Relaxed crystal structures

RbFeSe2 (C2/c), relaxed in r2SCAN:
{"group": "C2/c", "cell": {"a": 7.519, "b": 12.198, "c": 5.714, "beta": 112.48}, "sites": [["Rb", "4e", 0, 0.3589, 0.25], ["Fe", "4e", 0, 0.9976, 0.25], ["Se", "8f", 0.1928, 0.1086, 0.101]]}

RbMnSe2 (I-4m2), relaxed in r2SCAN:
{"group": "I-4m2", "cell": {"a": 3.97, "c": 14.421}, "sites": [["Rb", "2a", 0, 0, 0], ["Mn", "2c", 0, 0.5, 0.25], ["Se", "4e", 0, 0, 0.3504]]}

RbFeSe2 (I-4m2), relaxed in r2SCAN:
{"group": "I-4m2", "cell": {"a": 3.951, "c": 14.015}, "sites": [["Rb", "2a", 0, 0, 0], ["Fe", "2c", 0, 0.5, 0.25], ["Se", "4e", 0, 0, 0.3457]]}

RbCrSe (P4/nmm), relaxed in r2SCAN:
{"group": "P4/nmm", "origin": 2, "cell": {"a": 4.456, "c": 8.131}, "sites": [["Cr", "2a", 0.75, 0.25, 0], ["Se", "2c", 0.25, 0.25, 0.1807], ["Rb", "2c", 0.25, 0.25, 0.6547]]}

RbMnCrSe2 (I-4m2), relaxed in r2SCAN:
{"group": "I-4m2", "cell": {"a": 4.168, "c": 14.355}, "sites": [["Rb", "2a", 0, 0, 0], ["Mn", "2c", 0, 0.5, 0.25], ["Cr", "2d", 0, 0.5, 0.75], ["Se", "4e", 0, 0, 0.3547]]}

RbMnCrSe2 (I-4m2), relaxed in HSE06:
{"group": "I-4m2", "cell": {"a": 4.232, "c": 14.425}, "sites": [["Rb", "2a", 0, 0, 0], ["Mn", "2c", 0, 0.5, 0.25], ["Cr", "2d", 0, 0.5, 0.75], ["Se", "4e", 0, 0, 0.3547]]}

RbFeCrSe2 (I-4m2), relaxed in r2SCAN:
{"group": "I-4m2", "cell": {"a": 4.095, "c": 14.298}, "sites": [["Rb", "2a", 0, 0, 0], ["Fe", "2c", 0, 0.5, 0.25], ["Cr", "2d", 0, 0.5, 0.75], ["Se", "4e", 0, 0, 0.3525]]}

BaCr2Se2 (I4/mmm), relaxed in r2SCAN:
{"group": "I4/mmm", "cell": {"a": 4.152, "c": 13.496}, "sites": [["Ba", "2a", 0, 0, 0], ["Cr", "4d", 0, 0.5, 0.25], ["Se", "4e", 0, 0, 0.3665]]}

RbMnCrSe2 (Cccm), relaxed in r2SCAN:
{"group": "Cccm", "cell": {"a": 14.36, "b": 5.832, "c": 5.964}, "sites": [["Mn", "4a", 0, 0, 0.25], ["Cr", "4b", 0, 0.5, 0.25], ["Rb", "4f", 0.25, 0.75, 0], ["Se", "8l", 0.1044, 0.2416, 0]]}

RbMnCrSe2 (P3m1), relaxed in r2SCAN:
{"group": "P3m1", "cell": {"a": 4.264, "c": 8.211}, "sites": [["Rb", "1a", 0, 0, 0], ["Se", "1b", "1/3", "2/3", 0.2866], ["Mn", "1b", "1/3", "2/3", 0.5888], ["Se", "1c", "2/3", "1/3", 0.7028], ["Cr", "1c", "2/3", "1/3", 0.3943]]}
